Relaxed structures from a DFT study of Mn on Ge's site in Ge (Fd-3m)

They can include metastable forms and reference structures, such as a clean host or a free molecule. Learned potentials proposed many of the starting structures, and made any amorphous part.

A periodic cell (Ge215Mn, net moment 3 μB), relaxed in HSE06:
216
Lattice="-16.9712 0.0001 0 -0.0001 16.9732 0 0 0 -16.9735" pbc="T T T"
Ge -16.265 0.707 -16.267
Ge -10.603 0.711 -16.264
Ge -4.949 0.707 -16.266
Ge -13.436 3.537 -16.266
Ge -7.782 3.532 -16.264
Ge -2.12 3.537 -16.267
Ge -16.265 6.373 -16.267
Ge -10.607 6.366 -16.266
Ge -4.964 6.352 -16.265
Ge -13.443 9.195 -16.268
Ge -7.778 9.195 -16.267
Ge -10.608 12.022 -16.267
Ge -4.942 12.022 -16.268
Ge -2.12 14.844 -16.267
Ge -13.422 14.865 -16.265
Ge -7.778 14.851 -16.266
Ge -2.14 9.175 -16.248
Ge -16.246 12.042 -16.248
Ge -12.022 2.122 -14.852
Ge -6.364 2.121 -14.852
Ge -0.707 2.122 -14.852
Ge -14.852 4.953 -14.854
Ge -9.193 4.951 -14.852
Ge -3.535 4.951 -14.852
Ge -12.024 7.782 -14.854
Ge -6.364 7.78 -14.852
Ge -9.193 10.608 -14.852
Ge -12.021 13.437 -14.852
Ge -6.362 13.435 -14.854
Ge -14.85 16.266 -14.852
Ge -9.192 16.266 -14.852
Ge -3.534 16.264 -14.854
Ge -0.721 7.772 -14.844
Ge -14.843 10.623 -14.845
Ge -3.543 10.594 -14.845
Ge -0.693 13.445 -14.844
Ge -13.435 0.709 -13.437
Ge -7.778 0.707 -13.437
Ge -2.121 0.707 -13.438
Ge -16.264 3.537 -13.438
Ge -10.608 3.537 -13.437
Ge -4.951 3.535 -13.437
Ge -13.438 6.367 -13.439
Ge -7.78 6.365 -13.437
Ge -2.122 6.352 -13.424
Ge -16.265 9.196 -13.445
Ge -10.607 9.194 -13.438
Ge -4.963 9.193 -13.424
Ge -13.422 12.024 -13.424
Ge -7.778 12.023 -13.438
Ge -2.12 12.022 -13.445
Ge -4.948 14.85 -13.439
Ge -16.263 14.865 -13.424
Ge -10.606 14.852 -13.437
Ge -14.85 2.122 -12.023
Ge -9.193 2.122 -12.024
Ge -3.536 2.121 -12.023
Ge -0.705 4.942 -12.015
Ge -12.023 4.952 -12.024
Ge -6.363 4.952 -12.024
Ge -14.852 7.782 -12.025
Ge -9.193 7.78 -12.023
Ge -3.535 7.78 -12.023
Ge -12.013 10.606 -12.015
Ge -6.372 10.611 -12.015
Ge -0.707 10.608 -12.027
Ge -14.85 13.437 -12.023
Ge -9.192 13.437 -12.023
Ge -3.533 13.435 -12.025
Ge -12.022 16.265 -12.024
Ge -6.363 16.265 -12.024
Ge -0.71 16.274 -12.014
Ge -16.262 0.711 -10.604
Ge -10.607 0.707 -10.608
Ge -4.95 0.707 -10.609
Ge -13.435 3.537 -10.609
Ge -7.778 3.536 -10.608
Ge -2.124 3.532 -10.604
Ge -16.264 6.366 -10.609
Ge -10.608 6.365 -10.609
Ge -4.951 6.365 -10.607
Ge -13.436 9.194 -10.609
Ge -7.782 9.192 -10.604
Ge -2.12 9.195 -10.609
Ge -16.265 12.022 -10.609
Ge -10.603 12.025 -10.604
Ge -4.949 12.023 -10.609
Ge -13.435 14.852 -10.607
Ge -7.778 14.852 -10.609
Ge -2.122 14.851 -10.609
Ge -12.022 2.122 -9.194
Ge -6.363 2.122 -9.194
Ge -0.707 2.122 -9.194
Ge -14.85 4.951 -9.194
Ge -9.193 4.952 -9.194
Ge -3.536 4.951 -9.193
Ge -12.022 7.78 -9.194
Ge -6.364 7.78 -9.193
Ge -0.707 7.78 -9.194
Ge -14.85 10.609 -9.194
Ge -9.193 10.608 -9.194
Ge -3.535 10.608 -9.194
Ge -12.022 13.437 -9.193
Ge -6.364 13.437 -9.194
Ge -0.707 13.437 -9.194
Ge -14.85 16.266 -9.193
Ge -9.193 16.265 -9.194
Ge -3.536 16.266 -9.194
Ge -13.435 0.707 -7.779
Ge -7.778 0.707 -7.779
Ge -2.124 0.711 -7.783
Ge -16.262 3.532 -7.783
Ge -10.607 3.536 -7.779
Ge -4.95 3.537 -7.779
Ge -13.435 6.365 -7.781
Ge -7.778 6.365 -7.779
Ge -2.121 6.366 -7.779
Ge -16.265 9.195 -7.779
Ge -10.603 9.192 -7.783
Ge -4.949 9.194 -7.779
Ge -13.436 12.023 -7.779
Ge -7.782 12.025 -7.783
Ge -2.12 12.022 -7.779
Ge -16.264 14.851 -7.779
Ge -10.608 14.852 -7.779
Ge -4.951 14.852 -7.781
Ge -14.85 2.121 -6.365
Ge -9.193 2.122 -6.364
Ge -3.536 2.122 -6.365
Ge -0.71 4.942 -6.373
Ge -12.022 4.952 -6.364
Ge -6.363 4.952 -6.364
Ge -14.85 7.78 -6.365
Ge -9.192 7.78 -6.365
Ge -3.533 7.782 -6.362
Ge -12.013 10.611 -6.373
Ge -6.372 10.606 -6.373
Ge -0.707 10.608 -6.361
Ge -14.852 13.435 -6.362
Ge -9.193 13.437 -6.365
Ge -3.535 13.437 -6.365
Ge -12.023 16.265 -6.364
Ge -6.363 16.265 -6.364
Ge -0.705 16.274 -6.373
Ge -10.608 0.707 -4.951
Ge -4.951 0.709 -4.951
Ge -13.435 3.535 -4.951
Ge -7.778 3.537 -4.951
Ge -16.263 6.352 -4.964
Ge -10.606 6.365 -4.951
Ge -13.422 9.193 -4.964
Ge -4.963 12.024 -4.964
Ge -7.78 14.852 -4.951
Ge -2.122 14.865 -4.964
Ge -16.264 0.707 -4.95
Ge -2.121 3.537 -4.95
Ge -4.948 6.367 -4.948
Ge -7.778 9.194 -4.95
Ge -2.12 9.195 -4.942
Ge -16.266 12.022 -4.942
Ge -10.607 12.023 -4.95
Ge -13.438 14.85 -4.948
Ge -12.022 2.121 -3.536
Ge -6.364 2.122 -3.536
Ge -0.707 2.122 -3.536
Ge -14.85 4.951 -3.536
Ge -9.192 4.951 -3.536
Ge -3.533 4.953 -3.534
Ge -12.021 7.78 -3.536
Ge -6.362 7.782 -3.534
Ge -0.693 7.772 -3.543
Ge -14.843 10.594 -3.543
Ge -9.193 10.608 -3.536
Ge -3.543 10.623 -3.543
Ge -12.024 13.435 -3.534
Ge -6.364 13.437 -3.536
Ge -0.721 13.445 -3.543
Ge -14.852 16.264 -3.534
Ge -9.193 16.266 -3.536
Ge -3.535 16.266 -3.536
Ge -13.436 0.707 -2.122
Ge -7.782 0.711 -2.124
Ge -2.12 0.707 -2.121
Ge -16.265 3.537 -2.121
Ge -10.603 3.532 -2.124
Ge -4.949 3.537 -2.122
Ge -13.422 6.352 -2.122
Ge -7.778 6.366 -2.122
Ge -2.12 6.373 -2.12
Ge -16.246 9.175 -2.139
Ge -10.608 9.195 -2.121
Ge -4.942 9.195 -2.12
Ge -13.443 12.022 -2.12
Ge -7.778 12.022 -2.121
Ge -2.14 12.042 -2.139
Ge -16.265 14.844 -2.12
Ge -10.607 14.851 -2.122
Ge -4.964 14.865 -2.122
Ge -14.85 2.122 -0.707
Ge -9.193 2.122 -0.707
Ge -3.535 2.122 -0.707
Ge -12.013 4.942 -0.705
Ge -6.373 4.942 -0.71
Ge -0.707 4.955 -0.707
Ge -14.842 7.772 -0.721
Ge -9.193 7.78 -0.707
Ge -3.543 7.772 -0.693
Ge -12.026 10.609 -0.707
Ge -6.36 10.608 -0.707
Mn -0.707 10.608 -0.707
Ge -14.842 13.445 -0.693
Ge -9.193 13.437 -0.707
Ge -3.543 13.445 -0.721
Ge -12.013 16.275 -0.71
Ge -6.373 16.275 -0.705
Ge -0.707 16.262 -0.707

A periodic cell (Ge215Mn, charge -1, net moment 4 μB), relaxed in HSE06:
216
Lattice="-16.9712 0.0001 0 -0.0001 16.9732 0 0 0 -16.9735" pbc="T T T"
Ge -16.267 0.7 -16.269
Ge -10.607 0.713 -16.266
Ge -4.943 0.701 -16.268
Ge -13.443 3.543 -16.267
Ge -7.778 3.531 -16.266
Ge -2.118 3.543 -16.269
Ge -16.272 6.401 -16.274
Ge -10.606 6.362 -16.265
Ge -4.956 6.366 -16.272
Ge -13.441 9.196 -16.262
Ge -7.777 9.195 -16.267
Ge -10.608 12.022 -16.267
Ge -4.944 12.021 -16.263
Ge -2.114 14.816 -16.275
Ge -13.429 14.851 -16.272
Ge -7.78 14.854 -16.265
Ge -2.159 9.242 -16.226
Ge -16.224 11.975 -16.227
Ge -12.028 2.124 -14.854
Ge -6.357 2.119 -14.854
Ge -0.707 2.122 -14.856
Ge -9.192 4.946 -14.852
Ge -14.861 4.969 -14.863
Ge -3.533 4.96 -14.854
Ge -12.021 7.781 -14.855
Ge -0.736 7.801 -14.854
Ge -9.193 10.608 -14.852
Ge -6.364 13.436 -14.855
Ge -0.679 13.414 -14.855
Ge -3.524 16.247 -14.863
Ge -14.853 16.257 -14.855
Ge -9.193 16.271 -14.852
Ge -6.366 7.778 -14.849
Ge -14.806 10.626 -14.808
Ge -3.579 10.59 -14.808
Ge -12.019 13.439 -14.849
Ge -13.44 0.705 -13.442
Ge -7.775 0.709 -13.438
Ge -2.12 0.701 -13.445
Ge -16.265 3.543 -13.444
Ge -10.61 3.534 -13.438
Ge -4.946 3.539 -13.442
Ge -13.438 6.368 -13.44
Ge -7.78 6.361 -13.438
Ge -2.115 6.365 -13.43
Ge -16.26 9.195 -13.443
Ge -10.605 9.192 -13.436
Ge -4.986 9.194 -13.402
Ge -13.4 12.023 -13.402
Ge -7.78 12.025 -13.436
Ge -2.126 12.021 -13.443
Ge -4.947 14.849 -13.44
Ge -16.27 14.851 -13.431
Ge -10.606 14.855 -13.438
Ge -14.852 2.125 -12.03
Ge -9.193 2.122 -12.024
Ge -3.533 2.119 -12.03
Ge -6.362 4.949 -12.025
Ge -0.708 4.946 -12.018
Ge -12.024 4.951 -12.026
Ge -14.853 7.781 -12.023
Ge -9.192 7.777 -12.023
Ge -3.539 7.778 -12.021
Ge -12 10.606 -12.001
Ge -6.386 10.611 -12.001
Ge -0.707 10.608 -12.027
Ge -14.847 13.439 -12.021
Ge -9.193 13.44 -12.023
Ge -3.532 13.436 -12.023
Ge -12.024 16.268 -12.025
Ge -6.361 16.266 -12.026
Ge -0.706 16.27 -12.019
Ge -16.264 0.713 -10.609
Ge -10.607 0.707 -10.609
Ge -4.949 0.709 -10.612
Ge -13.437 3.535 -10.612
Ge -7.778 3.537 -10.609
Ge -2.122 3.531 -10.608
Ge -16.263 6.362 -10.607
Ge -10.609 6.364 -10.61
Ge -4.949 6.361 -10.607
Ge -13.435 9.192 -10.607
Ge -7.788 9.191 -10.598
Ge -2.121 9.194 -10.609
Ge -16.265 12.022 -10.609
Ge -10.597 12.026 -10.599
Ge -4.951 12.025 -10.607
Ge -13.436 14.856 -10.607
Ge -7.777 14.853 -10.61
Ge -2.122 14.854 -10.607
Ge -12.022 2.122 -9.194
Ge -6.363 2.122 -9.194
Ge -0.707 2.122 -9.194
Ge -14.85 4.946 -9.194
Ge -3.536 4.946 -9.194
Ge -9.193 4.951 -9.194
Ge -12.022 7.777 -9.193
Ge -6.364 7.777 -9.194
Ge -0.707 7.779 -9.194
Ge -14.85 10.608 -9.194
Ge -9.193 10.608 -9.194
Ge -3.536 10.608 -9.194
Ge -12.022 13.44 -9.194
Ge -6.364 13.44 -9.194
Ge -0.707 13.438 -9.194
Ge -14.85 16.271 -9.194
Ge -9.193 16.266 -9.194
Ge -3.536 16.271 -9.194
Ge -13.437 0.709 -7.776
Ge -7.778 0.707 -7.779
Ge -2.122 0.713 -7.779
Ge -16.264 3.531 -7.779
Ge -10.607 3.537 -7.779
Ge -4.949 3.535 -7.776
Ge -13.436 6.361 -7.781
Ge -7.777 6.364 -7.777
Ge -2.122 6.362 -7.78
Ge -16.265 9.195 -7.778
Ge -10.597 9.191 -7.789
Ge -4.951 9.192 -7.781
Ge -13.435 12.025 -7.781
Ge -7.788 12.026 -7.789
Ge -2.121 12.022 -7.778
Ge -16.263 14.855 -7.781
Ge -10.609 14.853 -7.778
Ge -4.949 14.856 -7.781
Ge -14.852 2.119 -6.358
Ge -9.193 2.122 -6.364
Ge -3.533 2.125 -6.358
Ge -12.023 4.949 -6.363
Ge -0.706 4.947 -6.369
Ge -6.361 4.951 -6.362
Ge -14.847 7.778 -6.367
Ge -9.193 7.777 -6.364
Ge -3.532 7.781 -6.365
Ge -11.999 10.611 -6.387
Ge -6.386 10.606 -6.387
Ge -0.707 10.609 -6.361
Ge -14.854 13.436 -6.365
Ge -9.193 13.44 -6.365
Ge -3.539 13.439 -6.367
Ge -12.024 16.266 -6.362
Ge -6.362 16.268 -6.363
Ge -0.708 16.271 -6.37
Ge -16.27 6.366 -4.957
Ge -13.4 9.194 -4.986
Ge -7.78 9.192 -4.951
Ge -10.605 12.025 -4.951
Ge -4.986 12.023 -4.986
Ge -2.115 14.852 -4.958
Ge -16.265 0.701 -4.943
Ge -10.61 0.709 -4.95
Ge -4.946 0.705 -4.946
Ge -13.44 3.539 -4.946
Ge -7.775 3.535 -4.95
Ge -2.12 3.543 -4.943
Ge -10.605 6.362 -4.95
Ge -4.947 6.368 -4.948
Ge -2.125 9.196 -4.944
Ge -16.26 12.021 -4.945
Ge -13.438 14.849 -4.948
Ge -7.78 14.856 -4.95
Ge -14.806 10.591 -3.58
Ge -3.579 10.627 -3.579
Ge -12.028 2.119 -3.534
Ge -6.357 2.125 -3.534
Ge -0.707 2.122 -3.532
Ge -9.193 4.946 -3.536
Ge -14.853 4.96 -3.533
Ge -3.524 4.97 -3.524
Ge -12.019 7.778 -3.539
Ge -6.364 7.781 -3.532
Ge -0.678 7.803 -3.532
Ge -9.193 10.609 -3.536
Ge -12.021 13.436 -3.533
Ge -6.366 13.439 -3.539
Ge -0.737 13.415 -3.534
Ge -14.861 16.248 -3.525
Ge -9.193 16.271 -3.536
Ge -3.533 16.257 -3.533
Ge -16.224 9.242 -2.16
Ge -2.16 11.976 -2.161
Ge -13.443 0.701 -2.12
Ge -7.778 0.713 -2.122
Ge -2.118 0.7 -2.119
Ge -16.267 3.544 -2.118
Ge -10.607 3.531 -2.122
Ge -4.943 3.543 -2.12
Ge -13.429 6.365 -2.115
Ge -7.78 6.363 -2.122
Ge -2.113 6.401 -2.113
Ge -10.608 9.195 -2.121
Ge -4.944 9.196 -2.125
Ge -13.441 12.021 -2.126
Ge -7.777 12.022 -2.121
Ge -16.273 14.816 -2.114
Ge -10.606 14.855 -2.122
Ge -4.957 14.852 -2.116
Ge -14.854 2.122 -0.707
Ge -9.193 2.122 -0.707
Ge -3.531 2.122 -0.707
Ge -12.017 4.946 -0.708
Ge -6.368 4.947 -0.706
Ge -0.707 4.968 -0.707
Ge -14.853 7.802 -0.736
Ge -9.193 7.779 -0.707
Ge -3.532 7.803 -0.678
Ge -12.026 10.608 -0.707
Ge -6.36 10.609 -0.707
Mn -0.708 10.609 -0.708
Ge -14.853 13.414 -0.679
Ge -9.193 13.438 -0.707
Ge -3.533 13.415 -0.737
Ge -0.707 16.249 -0.707
Ge -12.017 16.27 -0.706
Ge -6.369 16.271 -0.708
